Relaxed surfaces of Li3Al3Zn2Be2S10 (Pna21)

Miller indices refer to the conventional cell with roughly a = 32.1 Å, b = 7.5 Å, c = 6.1 Å. A slab's termination, or an adsorbate's site, needn't be the most stable one. Unless it was free, the lattice is the bulk crystal's, which may come from another functional.

A (100) slab (12 Al, 8 Be, 12 Li, 40 S and 8 Zn atoms), relaxed in r2SCAN with the first 56 atoms held:
80
Lattice="6.1017 0 0 0 7.5294 0 0 0 44.3915" pbc="T T F"
S 2.269 2.87 11.415
Al 0.02 2.809 11.487
S 2.368 6.514 11.618
Li 6.078 6.627 11.589
S 5.468 2.661 13.656
Li 3.058 2.785 13.68
Al 3.047 6.54 13.771
S 5.31 6.662 13.854
S 2.132 0.836 14.709
Be 0.001 0.906 14.737
Zn 0.006 4.649 14.787
S 2.35 4.724 14.906
S 5.397 0.973 16.737
Zn 3.053 0.895 16.849
S 5.188 4.599 16.933
Be 3.055 4.665 16.905
S 2.266 2.899 17.801
Al 0.001 2.78 17.887
Li 6.099 6.558 17.948
S 2.409 6.43 17.962
S 5.46 2.665 20.055
Li 3.048 2.793 20.07
Al 3.052 6.545 20.131
S 5.317 6.663 20.216
S 2.137 0.834 21.084
Be 0.004 0.9 21.113
Zn 0.003 4.659 21.168
S 2.346 4.738 21.28
S 5.401 0.959 23.111
Zn 3.057 0.884 23.23
S 5.183 4.601 23.308
Be 3.052 4.67 23.28
Al 6.098 2.775 24.246
S 2.259 2.898 24.163
Li 0.008 6.55 24.337
S 2.417 6.426 24.362
S 5.419 2.749 26.4
Li 3.027 2.863 26.429
Al 3.071 6.573 26.531
S 5.32 6.635 26.602
S 2.269 0.895 27.496
Al 0.02 0.956 27.568
Li 6.078 4.667 27.67
S 2.368 4.78 27.699
S 5.468 1.103 29.737
Li 3.058 0.98 29.761
S 5.31 4.632 29.935
Al 3.047 4.754 29.852
Be 0.001 2.859 30.818
S 2.132 2.928 30.79
Zn 0.006 6.645 30.868
S 2.35 6.57 30.987
S 5.397 2.791 32.818
Zn 3.053 2.87 32.931
Be 3.055 6.629 32.986
S 5.188 6.695 33.014
S 5.521 2.821 6.95
S 5.242 6.688 7.157
Zn 3.428 2.865 7.637
Be 3.368 6.677 7.724
S 2.293 0.882 8.007
Al 6.074 0.998 8.077
Li 0.004 4.751 8.185
S 2.446 4.885 8.309
S 5.455 1.018 10.299
Li 3.049 0.906 10.352
Al 3.094 4.722 10.497
S 5.334 4.662 10.52
S 2.277 0.864 33.881
Al 0.02 0.984 33.925
Li 0.017 4.738 34.022
S 2.444 4.862 34.058
S 5.487 1.117 36.117
Li 3.046 0.978 36.207
Al 3.027 4.757 36.289
S 5.349 4.648 36.373
Be 0.317 2.914 36.667
Zn 0.371 6.627 36.773
S 2.196 2.923 37.217
S 2.471 6.574 37.427

A (110) slab (24 Al, 16 Be, 24 Li, 80 S and 16 Zn atoms), relaxed in r2SCAN:
160
Lattice="6.1017 0 0 0 33.0317 0 0 0 28.7674" pbc="T T F"
S 2.071 26.554 7.114
S 2.313 17.03 7.182
S 5.418 24.462 7.289
S 2.471 6.964 7.54
Be 0.106 26.232 7.635
Li 0.119 6.84 7.807
S 5.51 14.708 7.76
Li 3.107 14.868 7.764
Al 0.323 16.692 7.891
Zn 3.343 24.847 7.924
S 2.436 30.067 8.03
Li 0.076 29.972 8.136
S 5.327 4.687 8.286
S 2.065 10.619 8.468
S 2.115 20.451 8.528
Al 3.264 5.261 8.592
S 5.274 27.806 8.591
Al 2.97 27.988 8.623
S 5.352 18.401 8.83
S 2.456 0.625 8.96
Zn 2.962 18.328 8.983
Zn 2.935 8.62 9.108
Be 0.202 20.193 9.077
Li 0.108 0.684 9.199
Be 0.291 10.396 9.231
S 5.365 8.608 9.281
Li 6.063 23.861 9.488
Al 3.025 31.615 9.592
S 5.309 31.519 9.686
Al 0.015 14 9.842
S 2.377 23.881 9.815
S 2.264 14.169 9.88
S 2.109 4.197 10.139
S 5.298 21.624 10.097
Al 3.01 21.747 10.143
Be 6.057 4.275 10.183
Li 2.969 11.831 10.229
S 5.409 11.918 10.28
Zn 3.047 2.065 10.639
S 5.393 2.332 10.738
S 2.322 27.261 10.683
Zn 6.078 27.415 10.799
Li 6.061 17.664 11.131
S 2.388 17.669 11.183
Al 6.075 7.833 11.288
S 5.17 25.295 11.271
Be 3.033 25.354 11.266
S 2.238 7.972 11.362
S 5.303 15.427 11.389
Al 3.049 15.511 11.491
S 2.263 31.028 11.638
S 5.42 5.712 11.695
Al 0.021 31.032 11.72
Li 2.978 5.695 11.84
S 2.312 21.038 12.168
Zn 6.073 21.218 12.31
Li 3.036 28.891 12.304
S 5.441 28.967 12.423
S 2.315 11.194 12.503
Zn 6.075 11.268 12.481
Be 3.014 19.117 12.682
Al 6.092 1.627 12.754
S 5.148 19.109 12.761
S 2.249 1.732 12.867
Be 3.012 9.205 12.877
S 5.148 9.18 12.858
S 2.234 24.875 13.165
S 5.408 32.557 13.218
Al 6.071 24.835 13.278
Li 2.998 32.529 13.338
S 2.351 14.81 13.51
Li 6.048 14.876 13.598
Li 3.008 22.707 13.784
Zn 6.065 5.043 13.865
S 5.417 22.746 13.924
S 2.308 4.958 14.005
Al 3.011 12.702 14.006
S 5.274 12.687 14.178
S 5.163 2.958 14.323
Be 3.032 2.98 14.379
Be 6.083 28.336 14.388
S 2.112 28.357 14.444
S 2.223 18.629 14.589
S 2.366 8.57 14.843
Al 6.061 18.614 14.762
S 5.359 26.357 14.762
Zn 3.014 26.273 14.903
Li 6.059 8.608 14.983
Li 2.997 16.44 15.169
S 5.402 16.506 15.257
Li 6.049 31.818 15.43
Al 3.02 6.481 15.49
S 2.357 31.79 15.549
S 5.285 6.441 15.602
S 2.098 22.135 15.909
Be 6.063 22.111 15.89
S 5.3 29.584 15.901
S 2.097 12.206 16.006
Al 3.041 29.689 16.014
Be 6.064 12.198 16.085
S 2.39 2.348 16.345
Zn 3.024 20.048 16.287
S 5.366 20.121 16.264
Li 6.087 2.425 16.464
Zn 3.022 10.098 16.457
S 5.363 10.277 16.599
Li 6.029 25.621 16.928
Al 3.072 0.283 17.047
S 5.314 0.287 17.129
S 2.369 25.604 17.072
Al 6.1 15.805 17.277
S 2.252 15.888 17.378
S 5.288 23.344 17.406
S 2.119 6.021 17.496
Be 6.084 5.961 17.502
Al 3.024 23.483 17.479
S 5.439 13.646 17.585
Li 3.01 13.652 17.637
Zn 3.027 3.9 17.968
S 2.342 28.984 18.029
S 5.373 4.054 18.085
Zn 6.098 29.251 18.129
S 2.358 19.398 18.487
Li 6.02 19.485 18.538
Al 6.06 9.568 18.624
Be 3.007 27.04 18.585
S 5.16 27.118 18.629
S 2.247 9.691 18.67
S 5.315 17.147 18.887
Al 3.066 17.316 18.926
S 5.428 7.435 18.952
S 2.258 32.828 19.082
Al 6.076 32.732 19.176
Li 3.012 7.454 19.279
Be 3.341 20.92 19.537
S 2.314 22.708 19.486
Li 3.159 30.631 19.568
Be 3.253 11.122 19.69
Zn 5.986 22.695 19.66
Zn 6.013 12.987 19.784
S 5.507 30.691 19.807
S 2.302 12.915 19.938
Al 6.021 3.327 20.145
S 2.223 3.509 20.176
S 5.166 10.864 20.24
Al 0.213 26.055 20.175
S 5.116 20.697 20.3
S 2.276 26.629 20.481
Li 3.127 1.344 20.631
S 5.487 1.248 20.737
Zn 0.292 6.468 20.843
Al 3.374 14.624 20.876
Li 0.056 16.447 21.004
S 2.459 16.607 21.008
Li 3.17 24.476 20.96
Be 3.157 5.084 21.133
S 5.522 24.351 21.227
S 2.367 6.853 21.478
S 5.364 14.285 21.585
S 5.122 4.761 21.654

A (310) slab (24 Al, 16 Be, 24 Li, 80 S and 16 Zn atoms), relaxed in r2SCAN with the first 62 atoms held:
160
Lattice="6.1017 0 0 0 39.3018 0 0 0 27.1049" pbc="T T F"
Li 6.099 31.985 11.203
S 2.409 32.047 11.316
S 5.419 2.112 11.354
Li 3.027 2.153 11.463
Be 0.004 28.319 11.49
S 2.137 28.38 11.528
S 2.259 24.675 11.609
Al 6.098 24.677 11.757
Li 3.058 37.645 11.838
S 5.468 37.737 11.925
S 2.368 20.699 12.1
Li 6.078 20.788 12.177
Be 3.055 33.926 12.152
S 5.188 33.941 12.223
Zn 0.006 17.034 12.396
S 5.317 30.068 12.42
S 2.35 16.979 12.526
Al 3.052 30.206 12.468
Al 0.001 13.423 12.648
S 5.401 26.65 12.591
S 2.266 13.561 12.696
Zn 3.057 26.596 12.721
S 2.137 9.688 12.893
Li 3.027 22.841 12.94
Be 0.004 9.703 12.964
S 5.419 22.93 13.016
S 2.417 5.893 13.192
Li 0.008 5.984 13.279
Al 3.047 18.952 13.359
S 5.31 18.955 13.507
S 5.188 15.249 13.588
Be 3.055 15.31 13.626
Li 6.078 2.174 13.653
S 2.368 2.216 13.763
S 5.46 11.583 13.8
Li 3.048 11.644 13.913
Be 0.001 37.861 13.983
S 2.132 37.923 14.024
S 2.266 34.208 14.113
Zn 3.057 7.961 14.167
S 5.401 8.101 14.16
Al 0.001 34.206 14.26
Al 3.071 4.202 14.559
S 5.32 4.179 14.65
S 2.346 30.303 14.608
Zn 0.003 30.441 14.608
S 5.31 0.3 14.926
Li 0.008 26.761 14.882
Al 3.047 0.439 14.979
S 2.417 26.812 14.997
S 5.397 36.185 15.077
Al 0.02 23.004 15.155
S 2.269 23.098 15.164
Zn 3.053 36.138 15.206
S 2.132 19.234 15.393
Be 0.001 19.251 15.466
Li 3.048 32.412 15.504
S 5.46 32.498 15.6
S 2.409 15.459 15.678
Li 6.099 15.545 15.774
Be 3.052 28.706 15.812
S 5.183 28.723 15.885
S 2.473 1.535 7.023
Li 0.131 1.747 7.286
S 2.484 37.14 7.446
Li 0.126 37.142 7.574
S 2.151 33.58 7.802
S 5.423 3.847 7.947
S 2.381 29.895 7.89
S 2.448 25.902 8.229
Zn 3.317 3.18 8.318
Al 3.048 39.151 8.34
Be 0.244 33.567 8.409
S 5.33 39.114 8.465
Al 0.392 29.917 8.628
S 2.335 18.789 8.848
Li 0.165 22.508 8.762
S 2.493 22.508 8.814
S 5.381 31.824 8.839
S 5.332 35.273 8.787
Al 3.025 35.432 8.765
Zn 0.403 26.127 8.91
S 2.139 14.895 9.046
Zn 2.991 31.798 9.034
Li 3.014 27.953 9.213
S 5.446 28.17 9.449
S 2.504 11.149 9.475
Al 0.294 18.681 9.518
Be 2.987 24.415 9.55
Li 0.168 11.292 9.655
S 5.199 24.434 9.706
Be 0.363 14.971 9.786
S 5.323 20.548 9.841
Al 3.019 20.681 9.907
Al 6.099 3.865 10.041
S 2.401 7.467 9.97
Li 2.987 16.766 10.122
S 5.441 16.807 10.14
S 2.264 4.055 10.185
Zn 2.942 13.226 10.378
Al 0.032 0.138 10.541
S 2.28 0.095 10.451
Zn 0.231 7.522 10.512
S 5.388 13.381 10.504
Al 3.024 9.488 10.812
S 2.361 35.509 10.929
S 5.327 9.494 11.006
Zn 0.024 35.722 11.007
S 5.188 5.675 11.087
Be 3.057 5.816 11.114
Zn 6.093 11.754 16.067
Al 3.089 24.975 16.101
S 2.338 11.801 16.192
S 5.333 24.84 16.172
Al 6.048 8.171 16.341
S 5.461 21.143 16.279
Li 3.041 21.184 16.332
S 2.253 8.337 16.362
S 2.273 4.475 16.637
Zn 3.066 17.472 16.626
Be 3.242 10.076 16.711
S 5.404 17.676 16.663
Al 6.09 4.406 16.764
S 2.33 0.5 17.118
S 5.326 13.704 17.148
Al 3.052 13.77 17.099
Zn 5.985 0.685 17.252
S 5.164 10.023 17.302
Li 3.158 6.453 17.541
S 2.394 36.379 17.464
Li 6.039 36.432 17.49
S 5.514 6.438 17.63
Be 6.058 32.655 17.675
S 2.263 28.929 17.756
S 2.151 32.725 17.785
Be 3.413 38.216 17.832
Li 3.203 2.618 17.892
Al 6.048 28.92 18.01
S 5.535 2.77 18.13
Al 3.386 34.528 18.101
S 2.393 25.048 18.279
Zn 3.333 30.847 18.271
Li 6.036 25.267 18.519
Zn 6.036 21.374 18.573
S 5.435 34.377 18.648
S 5.189 38.303 18.571
S 2.326 21.329 18.727
Be 0.236 14.48 18.762
Al 6.066 17.738 18.831
S 2.276 17.878 18.838
S 5.484 30.983 18.804
Al 3.42 23.242 18.983
S 2.133 13.954 19.092
Be 3.287 19.592 19.192
Li 3.263 27.21 19.154
S 5.548 27.364 19.418
S 5.194 19.581 19.802
S 5.402 23.249 19.753
Li 3.154 15.879 19.926
S 5.519 15.906 19.929

A (010) slab (24 Al, 16 Be, 24 Li, 80 S and 16 Zn atoms), relaxed in r2SCAN:
160
Lattice="6.1017 0 0 0 32.1621 0 0 0 27.5607" pbc="T T F"
S 2.432 15.502 6.741
S 2.495 2.732 7.021
S 2.465 9.162 6.997
S 2.342 21.936 6.984
S 2.373 28.198 6.97
S 5.332 0.296 7.064
Li 0.122 15.325 7.101
Li 0.116 2.596 7.189
S 5.338 6.763 7.215
Li 0.095 9.011 7.199
S 5.295 13.129 7.21
S 5.098 19.875 7.297
S 5.132 26.158 7.338
Al 3.22 13.693 7.509
Al 3.29 0.841 7.63
Al 3.284 7.283 7.634
Be 3.122 20.295 7.723
Zn 0.269 21.735 7.7
Be 3.152 26.575 7.748
Zn 0.297 28.039 7.698
Li 2.962 16.683 8.73
S 2.115 5.929 8.932
S 2.092 12.364 8.904
Zn 3.071 3.816 9.022
Be 6.055 5.972 8.993
Zn 3.05 10.256 8.972
Be 6.041 12.362 8.972
S 5.407 16.698 9.039
S 2.205 18.98 9.028
Li 2.988 23.036 8.986
Li 3.048 29.314 8.955
Al 0.002 31.602 8.999
S 2.267 31.589 8.954
S 5.419 3.918 9.054
S 5.399 10.313 9.074
Al 6.017 18.862 9.089
S 2.226 25.317 9.101
Al 6.043 25.221 9.169
S 5.399 23.064 9.341
S 5.449 29.447 9.286
S 5.39 0.625 10.78
S 5.432 6.988 10.783
S 5.43 13.403 10.775
Al 6.092 2.784 10.875
Al 6.087 9.171 10.878
Li 3.002 13.368 10.9
Al 0.001 15.567 10.864
S 2.256 15.671 10.894
Li 2.977 0.524 11.022
S 2.254 2.824 11.013
Li 3.004 6.961 10.952
S 2.253 9.245 10.987
S 5.357 19.984 10.951
S 5.363 26.388 10.987
Zn 3.009 19.875 11.061
S 2.108 22.036 11.073
Be 6.071 21.983 11.073
Zn 3.015 26.261 11.119
S 2.121 28.42 11.07
Be 6.087 28.386 11.073
S 5.164 3.692 12.705
Zn 6.071 5.845 12.748
Be 3.033 10.129 12.742
S 5.165 10.117 12.7
Zn 6.076 12.27 12.733
S 5.296 16.513 12.739
Be 3.029 3.714 12.79
S 2.319 12.126 12.837
Al 3.047 16.574 12.778
S 5.284 22.882 12.822
S 5.286 29.287 12.806
Li 6.031 31.563 12.809
S 2.313 5.713 12.855
Li 6.078 18.767 12.878
Al 3.017 22.964 12.907
Li 6.066 25.156 12.921
Al 3.021 29.343 12.916
S 2.382 18.734 13.021
S 2.333 31.495 12.973
S 2.373 25.132 13.067
S 2.382 2.653 14.539
S 2.373 9.051 14.494
Li 6.066 9.075 14.639
Al 3.021 13.262 14.645
S 2.333 15.414 14.587
Li 6.078 2.686 14.682
S 5.284 6.801 14.739
Al 3.017 6.883 14.654
S 2.313 21.794 14.706
S 2.319 28.207 14.723
S 5.296 0.432 14.822
Al 3.047 0.493 14.782
S 5.286 13.206 14.755
Li 6.031 15.482 14.752
Be 3.029 19.795 14.771
Zn 6.071 21.926 14.812
Be 3.033 26.21 14.818
Zn 6.076 28.352 14.828
S 5.164 19.773 14.856
S 5.165 26.198 14.861
Zn 3.015 10.18 16.442
Zn 3.009 3.794 16.499
Be 6.071 5.902 16.488
S 2.108 5.955 16.487
S 2.121 12.339 16.491
Be 6.087 12.305 16.488
Li 2.977 16.605 16.539
S 2.254 18.905 16.548
S 5.357 3.903 16.61
S 5.363 10.307 16.574
Li 3.004 23.042 16.609
S 2.253 25.326 16.574
Al 6.092 18.865 16.686
Al 6.087 25.252 16.682
Li 3.002 29.449 16.66
Al 0.001 31.648 16.697
S 2.256 31.752 16.667
S 5.39 16.706 16.781
S 5.432 23.069 16.778
S 5.43 29.484 16.785
S 5.399 6.983 18.219
S 5.449 13.366 18.275
Al 6.043 9.14 18.392
S 5.407 0.616 18.522
Al 6.017 2.781 18.472
S 2.205 2.899 18.533
S 2.226 9.236 18.459
Zn 3.071 19.897 18.538
S 5.419 19.999 18.506
S 5.399 26.394 18.486
Li 2.988 6.955 18.575
Li 3.048 13.233 18.605
Al 0.002 15.521 18.562
S 2.267 15.508 18.607
S 2.115 22.01 18.629
Be 6.055 22.053 18.568
Zn 3.05 26.337 18.589
Be 6.041 28.443 18.589
S 2.092 28.445 18.657
Li 2.962 0.602 18.831
Be 3.122 4.214 19.837
Be 3.152 10.494 19.812
Zn 0.269 5.654 19.861
Zn 0.297 11.958 19.863
Al 3.29 16.922 19.931
Al 3.284 23.364 19.927
Al 3.22 29.774 20.052
S 5.132 10.077 20.223
S 5.098 3.794 20.264
S 5.338 22.844 20.346
Li 0.116 18.677 20.372
Li 0.095 25.092 20.362
S 5.295 29.21 20.35
S 5.332 16.377 20.497
S 2.495 18.814 20.54
Li 0.122 31.407 20.459
S 2.342 5.855 20.577
S 2.373 12.117 20.591
S 2.465 25.243 20.564
S 2.432 31.583 20.82
